Relaxed structures from a DFT study of H on As's site in GaAlAs2 (P-4m2)

They can include metastable forms and reference structures, such as a clean host or a free molecule. Learned potentials proposed many of the starting structures, and made any amorphous part.

A periodic cell (Al12As23Ga12H, charge -3, net moment 1 μB), relaxed in DD-RSH-CAM:
48
Lattice="-4.0142 -8.0284 -5.6691 4.0142 -8.0284 5.6691 -8.0284 4.0142 5.6691" pbc="T T T"
Ga -4.199 -7.64 -5.121
Al -5.62 -6.167 -3.176
Al -2.443 -5.931 -3.234
Al -1.994 -10.119 -2.785
H -4.02 -6.011 -2.575
As -2.026 -7.957 -1.6
As -6.029 -4.135 -1.596
As -6.026 -8.046 -1.529
As -2.015 -4.058 -1.545
As -1.822 -12.1 -1.301
Ga -3.998 -8.072 -0.109
Ga -0.06 -8.041 -0.081
Ga -8.037 -4.002 -0.12
Ga -4.039 -4.02 -0.123
Ga -0.036 -4.006 -0.051
Ga 0.229 -12.431 0.474
As -4.023 -6.04 1.347
As -4.019 -10.059 1.386
As 0.014 -10.033 1.383
As -8.039 -6.017 1.377
As 0.022 -6.03 1.387
As -8.107 -2.031 1.394
As -4.02 -2.025 1.365
As 0.027 -2.041 1.435
Al -1.986 -10.074 2.791
Al -6.025 -6.058 2.795
Al -2.013 -6.049 2.772
Al -1.994 -2.07 2.806
Al -6.058 -2.002 2.758
Al -6.008 -10.061 2.859
Al 1.978 -9.977 2.865
Al 2.011 -6.012 2.874
As -6.068 -8.035 4.245
As -2.012 -8.05 4.193
As -2 -4.07 4.228
As -6.027 -4.015 4.186
As -6.028 0.005 4.194
As 2.087 -7.997 4.305
As -6.187 -11.999 4.355
Ga -4.024 -8.058 5.625
Ga 0.007 -7.993 5.63
Ga 0.07 -4.077 5.639
Ga -3.993 -0.008 5.616
Ga -4.022 -4.038 5.66
As -4.026 -6.043 7.097
As 0.049 -6.034 7.14
As -4.012 -2.013 7.077
Al -2.006 -5.94 8.532

A periodic cell (Al12As23Ga12H, charge +2), relaxed in HSE06:
48
Lattice="-4.0142 -8.0284 -5.6691 4.0142 -8.0284 5.6691 -8.0284 4.0142 5.6691" pbc="T T T"
H -4.023 -6.014 -3.352
Al -5.84 -6.018 -2.72
Al -2.187 -6.015 -2.739
As -2.056 -12.035 -1.491
As -5.983 -8.054 -1.407
As -2.05 -8.054 -1.423
As -5.995 -3.989 -1.389
As -2.052 -3.974 -1.419
Ga -4.008 -12.036 0.024
Ga -4.013 -8.051 0.046
Ga -8.03 -4.024 0.021
Ga -4.017 -3.983 0.05
As -3.995 -10.048 1.444
As 0.005 -10.012 1.439
As -8.03 -6.036 1.394
As -3.988 -6.021 1.419
As -0.008 -6.021 1.414
As -8.205 -2.013 1.434
As -0.047 -2.034 1.431
As -4.081 -1.995 1.458
Al -6.041 -10.036 2.778
Al -10.038 -5.99 2.775
Al -6.01 -5.997 2.786
Al -2.003 -6.026 2.85
Al -6.13 -2.01 2.834
Al -2.01 -10.033 2.865
Al -2.066 -2.012 2.851
As -5.961 -12.049 4.177
As -5.96 -8.032 4.194
As 1.957 -8.029 4.181
As -6.033 -4.022 4.223
As -1.981 -4.019 4.244
As -6.028 0.004 4.216
As -1.994 -8.031 4.267
Ga -8.024 -7.582 5.317
Ga -8.023 3.566 5.311
Ga -8.032 -3.977 5.631
Ga -4.007 -4.02 5.627
Ga -8.034 -0.034 5.627
Ga -4.018 0.006 5.628
Ga -3.998 -8.035 5.695
Ga 0.004 -8.044 5.7
As -4.004 -2.009 7.031
As -3.937 -6.013 7.062
As 0.207 -6.025 7.087
Al -1.886 -6.052 8.445
Al -5.959 -6.042 8.442
Al -5.989 -2.002 8.43

A periodic cell (Al12As23Ga12H, charge +1, atomic moments summing to 0.4 μB), relaxed in HSE06:
48
Lattice="-4.0142 -8.0284 -5.6691 4.0142 -8.0284 5.6691 -8.0284 4.0142 5.6691" pbc="T T T"
H -4.028 -6.009 -3.113
Al -5.826 -6.019 -2.711
Al -2.212 -6.013 -2.735
As -2.045 -12.049 -1.51
As -5.99 -8.06 -1.402
As -2.04 -8.064 -1.435
As -6.004 -3.982 -1.392
As -2.042 -3.963 -1.426
Ga -3.987 -12.051 -0.002
Ga -4.004 -8.052 0.036
Ga -8.053 -4.01 -0.002
Ga -4.015 -3.972 0.038
As -3.978 -10.058 1.424
As 0.018 -10.091 1.387
As -8.037 -6.025 1.387
As -4 -6.013 1.407
As -0.019 -6.028 1.379
As -8.225 -2.008 1.429
As -0.035 -1.951 1.38
As -4.073 -1.988 1.459
Al -6.014 -10.043 2.772
Al -1.975 -10.037 2.836
Al -10.052 -6.007 2.77
Al -6.022 -6.006 2.788
Al -2.003 -6.029 2.832
Al -6.138 -2.002 2.819
Al -2.03 -2.007 2.829
As -5.985 -12.048 4.17
As -5.972 -8.037 4.173
As 1.963 -8.032 4.163
As -6.031 -4.018 4.21
As -1.979 -4.019 4.229
As -6.035 0.011 4.209
As -1.983 -8.036 4.251
Ga -8.025 -7.932 5.459
Ga -8.031 -4.023 5.627
Ga -4.004 -4.021 5.622
Ga -8.038 0.009 5.632
Ga -4.027 0.003 5.633
Ga -4.008 -8.043 5.66
Ga 0.024 -8.037 5.68
As -4.005 -2.013 7.034
As -3.94 -6.026 7.05
As 0.216 -6.026 7.09
Al -5.969 -6.034 8.432
Al -1.893 -6.039 8.441
Al -6.02 -2.013 8.422
Ga -4.02 -4.089 11.142

A periodic cell (Al12As23Ga12H), relaxed in HSE06:
48
Lattice="-4.0142 -8.0284 -5.6691 4.0142 -8.0284 5.6691 -8.0284 4.0142 5.6691" pbc="T T T"
Al -2.069 -10.015 -2.894
H -4.014 -5.969 -2.95
Al -5.826 -5.996 -2.673
Al -2.204 -5.992 -2.676
As -1.99 -12.051 -1.514
As -2.031 -8.066 -1.416
As -6.005 -8.045 -1.378
As -6.026 -3.957 -1.359
As -2.044 -3.927 -1.39
Ga -3.941 -12.057 -0.036
Ga -0.004 -8.12 -0.007
Ga -4 -8.043 0.046
Ga -8.1 -3.984 0.001
Ga -0.019 -3.889 0.002
Ga -4.029 -3.944 0.067
As 0.035 -10.281 1.322
As -0.035 -6.014 1.336
As -0.031 -1.733 1.326
As -3.94 -10.065 1.407
As -8.065 -6.004 1.401
As -4.014 -6.001 1.428
As -8.235 -1.981 1.448
As -4.071 -1.948 1.482
Al -5.965 -10.031 2.764
Al -1.915 -10.048 2.81
Al -6.05 -6.015 2.808
Al -1.992 -6.023 2.829
Al 1.95 -6.02 2.755
Al -6.146 -1.983 2.842
Al -1.986 -1.973 2.815
As -6.037 -12.011 4.188
As -6.034 -8.042 4.18
As -1.981 -8.04 4.244
As 2.007 -8.018 4.162
As -6.038 -4.016 4.225
As -1.965 -4.002 4.221
As -6.048 0.041 4.229
Ga -8.048 -11.537 5.582
Ga -8.029 -8.519 5.589
Ga -4.04 -8.037 5.625
Ga -3.995 -4.001 5.625
Ga 0.049 -8.011 5.656
Ga -4.04 0.007 5.665
As -3.953 -6.022 7.045
As 0.208 -6.012 7.109
As -4.015 -2.009 7.068
Al -6.004 -6.023 8.425
Al -1.917 -5.998 8.462

A periodic cell (Al12As23Ga12H, charge -1, atomic moments summing to 0.5 μB), relaxed in HSE06:
48
Lattice="-4.0142 -8.0284 -5.6691 4.0142 -8.0284 5.6691 -8.0284 4.0142 5.6691" pbc="T T T"
Al -2.638 -6.016 -3.454
H -4.409 -6.041 -3.011
Al -2.023 -10.112 -2.796
Al -6.025 -6.046 -2.614
As -2.113 -7.939 -1.651
As -2.111 -4.122 -1.638
As -6.069 -8.117 -1.351
As -6.035 -3.967 -1.375
As -1.817 -12.107 -1.327
Ga -0.097 -8.013 -0.13
Ga -0.112 -4.061 -0.124
Ga -3.904 -12.066 -0.023
Ga -3.97 -8.05 -0.049
Ga -8.049 -3.974 0.003
Ga -3.969 -3.997 -0.046
Ga -11.798 -3.839 0.211
As -3.953 -10.049 1.393
As 0.048 -10.02 1.374
As -8.065 -6.028 1.401
As -3.991 -6.022 1.375
As 0.026 -6.04 1.379
As 0.001 -2.059 1.389
As -8.197 -1.996 1.432
As -4.035 -2.024 1.428
Al -5.967 -10.049 2.798
Al -1.94 -10.035 2.811
Al -6.019 -6.03 2.773
Al -1.979 -6.034 2.799
Al -6.113 -2.021 2.786
Al -1.999 -2.04 2.824
Al 2.025 -6.052 2.876
As -5.978 -12.068 4.183
As -5.955 -8.029 4.177
As -1.924 -8.028 4.231
As -6.04 -4.029 4.2
As -1.959 -4.046 4.247
As -6.06 -0.018 4.211
As 2.182 -8.021 4.345
Ga -3.96 -8.076 5.619
Ga -4.005 -4.042 5.644
Ga 0.107 -8.057 5.654
Ga -4.077 -0.047 5.698
Ga -7.742 -8.256 5.896
As -3.987 -6.056 7.059
As 0.129 -6.047 7.092
As -4.013 -2.055 7.1
Al -5.993 -5.985 8.521
Al -1.952 -6.046 8.455

A periodic cell (Al12As23Ga12H, charge -2), relaxed in HSE06:
48
Lattice="-4.0142 -8.0284 -5.6691 4.0142 -8.0284 5.6691 -8.0284 4.0142 5.6691" pbc="T T T"
Al -2.728 -6.033 -3.641
H -4.456 -6.062 -3.059
Al -2.029 -10.128 -2.769
Al -6.04 -6.045 -2.629
As -2.111 -7.93 -1.656
As -2.107 -4.147 -1.659
As -6.071 -8.117 -1.36
As -6.023 -3.967 -1.385
As -1.786 -12.107 -1.29
Ga -3.96 -8.051 -0.058
Ga -0.114 -8.007 -0.118
Ga -0.127 -4.065 -0.115
Ga -3.947 -3.999 -0.061
Ga -3.896 -12.067 -0.028
Ga -8.048 -3.979 -0.024
Ga -11.702 -3.861 0.353
As -3.968 -10.048 1.395
As 0.05 -9.964 1.392
As -8.067 -6.024 1.401
As -3.984 -6.017 1.37
As 0.038 -6.037 1.383
As -0.002 -2.114 1.41
As -8.219 -1.999 1.401
As -4.049 -2.022 1.417
Al -5.977 -10.049 2.81
Al -1.944 -10.028 2.801
Al -6.011 -6.024 2.765
Al -1.971 -6.032 2.796
Al -6.135 -2.019 2.77
Al -2.007 -2.048 2.816
Al 2.03 -9.985 2.89
Al 2.033 -6.055 2.91
As -5.987 -12.08 4.17
As -5.964 -8.012 4.167
As -1.922 -8.028 4.228
As -6.047 -4.02 4.196
As -6.066 -0.024 4.204
As -1.967 -4.045 4.251
As 2.238 -8.02 4.386
Ga -3.966 -8.066 5.606
Ga 0.13 -8.056 5.636
Ga -4.015 -4.043 5.649
Ga -4.08 -0.042 5.694
Ga -7.67 -8.215 6.011
As -4 -6.056 7.064
As 0.118 -6.054 7.082
As -4.019 -2.05 7.103
Al -1.953 -6.045 8.447

A periodic cell (Al12As23Ga12H, charge -4), relaxed in HSE06:
48
Lattice="-4.0142 -8.0284 -5.6691 4.0142 -8.0284 5.6691 -8.0284 4.0142 5.6691" pbc="T T T"
Ga -3.982 -7.602 -5.053
Al -5.577 -6.016 -3.32
Al -2.455 -6.028 -3.32
Al -1.999 -10.112 -2.81
H -4.02 -6.019 -2.597
As -6.017 -7.965 -1.592
As -2.004 -7.964 -1.59
As -6.017 -4.087 -1.6
As -2.003 -4.087 -1.584
As -1.866 -12.082 -1.339
Ga -4.013 -4.002 -0.151
Ga -4.007 -8.046 -0.145
Ga -0.053 -8.042 -0.067
Ga -8 -3.986 -0.127
Ga 0.004 -12.474 0.604
As -4.031 -6.025 1.333
As -3.992 -2.003 1.335
As -4.027 -10.03 1.36
As 0.008 -10.004 1.404
As -8.026 -6.016 1.361
As 0.023 -6.022 1.371
As -8.062 -2.025 1.385
As 0.039 -2.045 1.403
Al -6.023 -2.004 2.739
Al -1.998 -10.022 2.79
Al -6.026 -6.093 2.812
Al -2.018 -6.024 2.756
Al -1.973 -2.017 2.784
Al -6.005 -10.04 2.858
Al 1.967 -9.957 2.891
Al 2.007 -6.019 2.87
As -2.026 -8.008 4.2
As -6.025 -4.021 4.182
As -2.023 -4.03 4.202
As -6.018 0 4.186
As -6.123 -12.016 4.308
As -6.134 -8.054 4.302
As 2.147 -7.974 4.34
Ga -4.052 -8.052 5.623
Ga 0.031 -7.966 5.601
Ga 0.039 -4.052 5.609
Ga -8.071 0.01 5.6
Ga -3.962 -0.001 5.582
Ga -4.026 -4.032 5.655
As -4.047 -6.035 7.093
As 0.023 -6.011 7.098
As -4.012 -2.001 7.062
Al -2.003 -5.954 8.494

A periodic cell (Al12As23Ga12H, charge -3, atomic moments summing to 0.4 μB), relaxed in HSE06:
48
Lattice="-4.0142 -8.0284 -5.6691 4.0142 -8.0284 5.6691 -8.0284 4.0142 5.6691" pbc="T T T"
Ga -4.205 -7.639 -5.125
Al -5.648 -6.169 -3.179
Al -2.438 -5.932 -3.231
Al -2.001 -10.117 -2.784
H -4.045 -6.01 -2.578
As -2.021 -7.957 -1.593
As -6.02 -4.132 -1.584
As -6.021 -8.05 -1.518
As -2.007 -4.062 -1.539
As -1.819 -12.098 -1.304
Ga -3.99 -8.075 -0.106
Ga -0.06 -8.042 -0.073
Ga -8.031 -3.999 -0.12
Ga -4.028 -4.006 -0.122
Ga -0.036 -4.009 -0.041
Ga 0.23 -12.431 0.474
As -4.019 -6.033 1.333
As -4.012 -10.063 1.383
As 0.014 -10.031 1.38
As -8.045 -6.015 1.375
As 0.021 -6.034 1.384
As -8.101 -2.025 1.387
As -4.019 -2.02 1.371
As 0.03 -2.041 1.427
Al -1.98 -10.072 2.794
Al -6.022 -6.055 2.789
Al -2.014 -6.049 2.772
Al -1.984 -2.071 2.806
Al -6.058 -2.004 2.767
Al -6.001 -10.066 2.86
Al 1.971 -9.983 2.868
Al 2.008 -6.01 2.874
As -6.069 -8.033 4.239
As -2.013 -8.048 4.2
As -2.008 -4.069 4.234
As -6.029 -4.02 4.198
As -6.031 0.008 4.204
As 2.087 -7.999 4.298
As -6.176 -12.005 4.359
Ga -4.03 -8.056 5.617
Ga 0.012 -8.001 5.619
Ga 0.072 -4.07 5.625
Ga -3.992 -0.007 5.619
Ga -4.023 -4.043 5.668
As -4.03 -6.05 7.098
As 0.034 -6.034 7.111
As -4.011 -2.013 7.077
Al -2.006 -5.941 8.531

A periodic cell (Al12As23Ga12H, charge +2), relaxed in DD-RSH-CAM:
48
Lattice="-4.0142 -8.0284 -5.6691 4.0142 -8.0284 5.6691 -8.0284 4.0142 5.6691" pbc="T T T"
H -4.015 -6.007 -3.318
Al -5.852 -6.028 -2.739
Al -2.178 -6.018 -2.744
As -2.022 -12.034 -1.465
As -6.003 -8.052 -1.421
As -2.034 -8.053 -1.432
As -6.003 -4.001 -1.415
As -2.029 -3.982 -1.423
Ga -4.015 -12.033 0.003
Ga -4.014 -8.036 0.008
Ga -8.031 -4.015 0.008
Ga -4.014 -3.99 0.017
As -4.005 -10.038 1.425
As -8.027 -6.024 1.401
As -4 -6.017 1.405
As -0.008 -6.024 1.438
As -8.206 -2.009 1.431
As -4.089 -1.997 1.441
As 0.009 -10.014 1.484
As -0.041 -2.016 1.452
Al -6.039 -10.043 2.768
Al -10.024 -5.998 2.788
Al -6.01 -5.988 2.786
Al -2.021 -6.021 2.841
Al -6.128 -2.013 2.83
Al -2.084 -2.011 2.84
Al -2.034 -10.035 2.859
As -5.962 -12.053 4.163
As -5.957 -8.037 4.174
As -1.998 -8.028 4.245
As 1.962 -8.025 4.172
As -6.04 -4.021 4.226
As -2.002 -4.016 4.233
As -6.027 -0.002 4.217
Ga -8.022 3.589 5.322
Ga -7.975 -7.588 5.374
Ga -4.022 -4.033 5.649
Ga -4.007 -8.037 5.674
Ga 0.005 -8.035 5.678
Ga -8.032 -3.997 5.659
Ga -8.022 -0.022 5.656
Ga -4.025 0.003 5.655
As -4.009 -2.017 7.045
As -3.935 -6.032 7.073
As 0.198 -6.021 7.075
Al -1.882 -6.065 8.445
Al -5.986 -1.99 8.446
Al -5.947 -6.046 8.456

A periodic cell (Al12As23Ga12H), relaxed in DD-RSH-CAM:
48
Lattice="-4.0142 -8.0284 -5.6691 4.0142 -8.0284 5.6691 -8.0284 4.0142 5.6691" pbc="T T T"
H -3.989 -5.99 -2.956
Al -2.058 -10.003 -2.909
Al -5.815 -5.999 -2.7
Al -2.176 -5.997 -2.677
As -2.055 -12.034 -1.525
As -2.019 -8.062 -1.424
As -6.003 -8.044 -1.408
As -6.008 -3.958 -1.402
As -2.024 -3.934 -1.408
Ga -3.998 -12.048 -0.009
Ga -8.033 -8.022 0
Ga -4.006 -8.034 0.014
Ga -8.053 -3.994 -0.003
Ga -4.018 -3.984 0.026
Ga -0.008 -3.944 0.002
As 0.029 -10.265 1.319
As -0.031 -1.756 1.324
As -3.951 -10.04 1.411
As -8.039 -6.004 1.411
As -4.021 -6.013 1.431
As -0.04 -6.017 1.371
As -8.202 -1.993 1.459
As -4.06 -1.981 1.458
Al -5.953 -10.015 2.79
Al -1.92 -10.031 2.795
Al -6.041 -6.019 2.832
Al -2.011 -6.011 2.839
Al -6.111 -1.983 2.841
Al -1.986 -1.979 2.802
As 1.962 -8.015 4.146
As -6.023 -11.998 4.204
As -6.032 -8.038 4.212
As -1.996 -8.032 4.233
As -6.027 -4.006 4.225
As -1.995 -3.994 4.223
As -6.027 0.032 4.232
Ga -8.093 -11.553 5.554
Ga -8.096 -8.518 5.554
Ga -4.024 -8.033 5.659
Ga 0.01 -8.019 5.669
Ga -8.023 -4.066 5.659
Ga -4.011 -4.002 5.661
As -3.943 -6.019 7.075
As 0.194 -6.011 7.121
As -3.999 -2 7.092
Al -6.008 -6.022 8.421
Al -6.072 -1.993 8.43
Al -1.913 -5.99 8.494

A periodic cell (Al12As23Ga12H, charge -1, atomic moments summing to 0.5 μB), relaxed in DD-RSH-CAM:
48
Lattice="-4.0142 -8.0284 -5.6691 4.0142 -8.0284 5.6691 -8.0284 4.0142 5.6691" pbc="T T T"
Al -2.594 -5.986 -3.415
H -4.444 -6.033 -3.083
Al -2.014 -10.135 -2.805
Al -6.026 -6.03 -2.642
As -2.163 -7.96 -1.669
As -2.12 -4.109 -1.622
As -6.055 -8.103 -1.39
As -6.037 -3.963 -1.389
As -1.767 -12.117 -1.333
Ga -0.145 -8.033 -0.196
Ga -3.882 -12.083 -0.077
Ga -0.096 -4.131 -0.122
Ga -4.001 -8.047 -0.021
Ga -8.042 -3.98 -0.004
Ga -3.998 -4.015 -0.023
Ga -11.805 -3.866 0.311
As -3.952 -10.073 1.375
As 0.05 -10.018 1.369
As 0.027 -6.092 1.387
As -8.046 -6.016 1.408
As -3.989 -6.026 1.398
As 0.004 -2.116 1.404
As -8.179 -1.995 1.433
As -4.04 -2.022 1.426
Al -5.958 -10.067 2.789
Al -1.946 -10.038 2.794
Al -6.012 -6.01 2.78
Al -1.973 -6.036 2.804
Al -6.101 -2.008 2.785
Al -2.002 -2.044 2.813
Al 2.028 -9.979 2.871
As -5.93 -8.03 4.138
As -6.01 -12.052 4.215
As -1.959 -8.034 4.22
As -6.043 -4.014 4.192
As -1.967 -4.043 4.233
As -6.042 -0.01 4.204
As 2.163 -8.015 4.38
Ga -3.989 -8.049 5.646
Ga 0.043 -8.041 5.665
Ga -4.014 -4.023 5.655
Ga -4.036 -0.013 5.676
Ga -7.637 -8.258 5.906
As -3.992 -6.03 7.084
As 0.105 -6.029 7.099
As -4 -2.029 7.096
Al -1.96 -6.019 8.475
Al -5.984 -2.05 8.547

A periodic cell (Al12As23Ga12H, charge -2), relaxed in DD-RSH-CAM:
48
Lattice="-4.0142 -8.0284 -5.6691 4.0142 -8.0284 5.6691 -8.0284 4.0142 5.6691" pbc="T T T"
Al -2.742 -6.022 -3.651
H -4.493 -6.045 -3.121
Al -2.032 -10.117 -2.785
Al -6.048 -6.031 -2.646
As -2.156 -7.934 -1.664
As -2.123 -4.158 -1.641
As -6.05 -8.105 -1.386
As -6.032 -3.964 -1.388
As -1.781 -12.104 -1.326
Ga -0.142 -8.014 -0.189
Ga -3.885 -12.082 -0.069
Ga -0.11 -4.125 -0.114
Ga -3.988 -8.053 -0.018
Ga -8.042 -3.982 -0.002
Ga -3.984 -4.018 -0.026
Ga -11.764 -3.864 0.352
As -3.96 -10.072 1.403
As 0.044 -9.946 1.388
As 0.046 -6.08 1.387
As -8.043 -6.017 1.425
As -3.978 -6.026 1.407
As 0.003 -2.137 1.397
As -8.211 -1.997 1.431
As -4.034 -2.018 1.42
Al -5.955 -10.05 2.835
Al -1.94 -10.017 2.807
Al -5.997 -6.03 2.796
Al -1.954 -6.04 2.808
Al -1.989 -2.052 2.808
Al -6.112 -2.001 2.774
Al 2.026 -10.009 2.888
As -5.992 -12.076 4.196
As -5.982 -8.014 4.194
As -1.94 -8.027 4.243
As -6.035 -4.008 4.188
As -1.972 -4.045 4.244
As -6.044 -0.012 4.207
As 2.25 -8.022 4.343
Ga 0.151 -8.075 5.59
Ga -3.995 -8.049 5.65
Ga -4.016 -4.025 5.666
Ga -4.035 -0.01 5.679
Ga -7.74 -8.205 6.019
As 0.119 -6.066 7.063
As -3.989 -6.037 7.094
As -3.981 -2.022 7.105
Al -1.933 -6.028 8.458
Al -5.969 -2.039 8.551

A periodic cell (Al12As23Ga12H, charge -4), relaxed in DD-RSH-CAM:
48
Lattice="-4.0142 -8.0284 -5.6691 4.0142 -8.0284 5.6691 -8.0284 4.0142 5.6691" pbc="T T T"
Ga -4.01 -7.576 -5
Al -5.591 -6.05 -3.305
Al -2.453 -6.042 -3.34
H -4.009 -6.031 -2.595
As -6.044 -7.979 -1.581
As -1.948 -7.965 -1.61
As -5.979 -4.083 -1.647
As -1.945 -4.1 -1.61
As -1.902 -12.083 -1.343
Ga -3.964 -7.977 -0.219
Ga -7.962 -3.953 -0.207
Ga -3.953 -3.958 -0.211
Ga -0.02 -8.039 -0.03
Ga -0.055 -12.421 0.575
As -4.042 -9.978 1.335
As -8.027 -5.992 1.344
As -4.03 -5.993 1.3
As 0.012 -9.999 1.424
As 0.022 -6.026 1.405
As -8.056 -2.035 1.367
As -3.996 -2.026 1.356
As 0.039 -2.039 1.418
Al -2.041 -6.036 2.748
Al -6.039 -2.029 2.741
Al -2.022 -10.016 2.761
Al -10.019 -6.098 2.85
Al -6.029 -6.108 2.788
Al -1.972 -2.024 2.795
Al -6.007 -10.039 2.854
Al 1.98 -9.964 2.898
Al 1.996 -6.048 2.905
As -2.031 -8.019 4.19
As -6.024 -4.042 4.175
As -2.026 -4.044 4.195
As -6.016 -0.018 4.184
As -6.127 -12.014 4.298
As -6.131 -8.055 4.299
As 2.125 -7.997 4.37
Ga -4.035 -8.043 5.64
Ga -0.001 -8.001 5.648
Ga -8.04 0.003 5.639
Ga -3.992 -0.014 5.637
Ga -4.023 -4.029 5.654
Ga 0.008 -4.036 5.652
As -4.045 -6.028 7.099
As 0.009 -6.018 7.117
As -4.032 -2.02 7.093
Al -2.011 -5.961 8.506

A periodic cell (Al12As23Ga12H, charge -3, atomic moments summing to 0.5 μB), relaxed in DD-RSH-CAM:
48
Lattice="-4.0142 -8.0284 -5.6691 4.0142 -8.0284 5.6691 -8.0284 4.0142 5.6691" pbc="T T T"
Ga -4.186 -7.559 -5.2
Al -5.687 -6.174 -3.155
Al -2.393 -5.924 -3.21
Al -2.023 -10.099 -2.784
H -4.034 -5.999 -2.722
As -2.021 -7.959 -1.563
As -6.022 -4.134 -1.551
As -6.029 -8.052 -1.498
As -2.011 -4.053 -1.516
As -1.859 -12.1 -1.336
Ga -4 -8.054 -0.056
Ga -8.031 -4.005 -0.057
Ga -4.025 -4.018 -0.058
Ga -0.033 -8.061 -0.044
Ga -0.02 -3.999 -0.023
Ga 0.24 -12.505 0.379
As -4.009 -10.062 1.389
As 0.012 -10.094 1.364
As -8.053 -6.021 1.403
As -4.017 -6.034 1.381
As 0.019 -6.036 1.384
As -8.083 -2.013 1.405
As -4.014 -2.017 1.395
As 0.028 -1.993 1.409
Al -5.996 -10.071 2.839
Al -1.974 -10.101 2.79
Al 1.962 -10 2.849
Al -6.031 -6.056 2.796
Al -1.999 -6.059 2.781
Al -1.97 -2.05 2.8
Al -6.052 -1.997 2.772
Al 1.993 -6.02 2.861
As -2.008 -8.066 4.185
As -6.035 -8.044 4.212
As -2.006 -4.061 4.208
As -6.028 -4.019 4.184
As -6.03 0.011 4.196
As -6.153 -12 4.336
As 2.057 -8.009 4.272
Ga -4.013 -8.045 5.638
Ga -0.002 -8.015 5.645
Ga 0.039 -4.056 5.639
Ga -4.01 -0.005 5.643
Ga -4.02 -4.024 5.651
As -4.031 -6.03 7.09
As 0.021 -6.032 7.118
As -4.018 -2.016 7.082
Al -2.014 -5.944 8.521

A periodic cell (Al12As23Ga12H, charge -3, atomic moments summing to 0.4 μB), relaxed in HSE06:
48
Lattice="-4.0142 -8.0284 -5.6691 4.0142 -8.0284 5.6691 -8.0284 4.0142 5.6691" pbc="T T T"
Ga -4.213 -7.609 -5.14
Al -2.411 -5.931 -3.201
Al -5.675 -6.17 -3.138
Al -2.002 -10.119 -2.787
H -4.042 -6.022 -2.631
As -2.021 -7.964 -1.581
As -6.031 -4.122 -1.58
As -6.03 -8.057 -1.511
As -2.016 -4.05 -1.529
As -1.83 -12.106 -1.308
Ga -3.995 -8.063 -0.107
Ga -0.055 -8.047 -0.072
Ga -8.036 -3.999 -0.114
Ga -4.039 -4.014 -0.12
Ga -0.038 -4 -0.04
Ga 0.244 -12.46 0.46
As -4.019 -6.034 1.346
As -4.01 -10.058 1.378
As 0.013 -10.045 1.373
As -8.042 -6.016 1.375
As 0.018 -6.032 1.38
As -8.101 -2.023 1.389
As -4.019 -2.022 1.367
As 0.023 -2.034 1.432
Al -1.979 -10.072 2.788
Al -6.024 -6.053 2.795
Al -2.01 -6.048 2.776
Al -1.99 -2.074 2.809
Al -6.057 -1.999 2.769
Al -5.999 -10.061 2.851
Al 1.97 -9.982 2.855
Al 2.004 -6.015 2.865
As -6.049 -8.034 4.238
As -2.01 -8.049 4.196
As -2.002 -4.072 4.237
As -6.019 -4.016 4.197
As -6.03 0.009 4.207
As -6.172 -11.998 4.35
As 2.072 -8.002 4.292
Ga -4.017 -8.054 5.621
Ga 0.008 -8 5.62
Ga 0.073 -4.072 5.631
Ga -3.995 -0.01 5.623
Ga -4.018 -4.039 5.667
As -4.025 -6.045 7.095
As 0.044 -6.036 7.12
As -4.011 -2.014 7.076
Al -2.005 -5.943 8.53

A periodic cell (Al12As23Ga12H, charge +1, atomic moments summing to 0.4 μB), relaxed in HSE06:
48
Lattice="-4.0142 -8.0284 -5.6691 4.0142 -8.0284 5.6691 -8.0284 4.0142 5.6691" pbc="T T T"
H -4.042 -6.029 -3.122
Al -2.219 -6.01 -2.75
Al -5.834 -6.015 -2.719
As -2.021 -12.041 -1.497
As -5.999 -8.052 -1.406
As -2.047 -8.054 -1.436
As -6.002 -3.978 -1.399
As -2.046 -3.966 -1.43
Ga -3.977 -12.045 -0.009
Ga -4.012 -8.048 0.028
Ga -8.042 -4.007 0.002
Ga -4.015 -3.964 0.032
As -3.98 -10.055 1.419
As 0.024 -10.085 1.379
As -8.032 -6.023 1.387
As -4.004 -6.004 1.397
As -0.017 -6.023 1.385
As -8.221 -2.001 1.426
As -0.033 -1.961 1.395
As -4.08 -1.981 1.459
Al -6.01 -10.024 2.777
Al -1.971 -10.036 2.822
Al -10.042 -6.008 2.782
Al -6.018 -6.001 2.791
Al -2.01 -6.024 2.829
Al -6.139 -2.002 2.827
Al -2.045 -2.003 2.834
As -5.977 -12.042 4.169
As -5.988 -8.024 4.185
As -1.979 -8.035 4.243
As 1.962 -8.029 4.158
As -6.034 -4.016 4.218
As -1.974 -4.018 4.231
As -6.033 0.013 4.214
Ga -8.016 -8 5.524
Ga -8.036 -4.017 5.633
Ga -4.002 -4.015 5.623
Ga -8.039 0.004 5.632
Ga -4.026 0.001 5.64
Ga -4.008 -8.04 5.651
Ga 0.022 -8.037 5.677
As -3.937 -6.022 7.044
As -4.003 -2.012 7.045
As 0.208 -6.025 7.081
Al -5.971 -6.034 8.428
Al -1.891 -6.04 8.442
Al -6.016 -1.995 8.434
Ga -4.016 -4.176 11.098
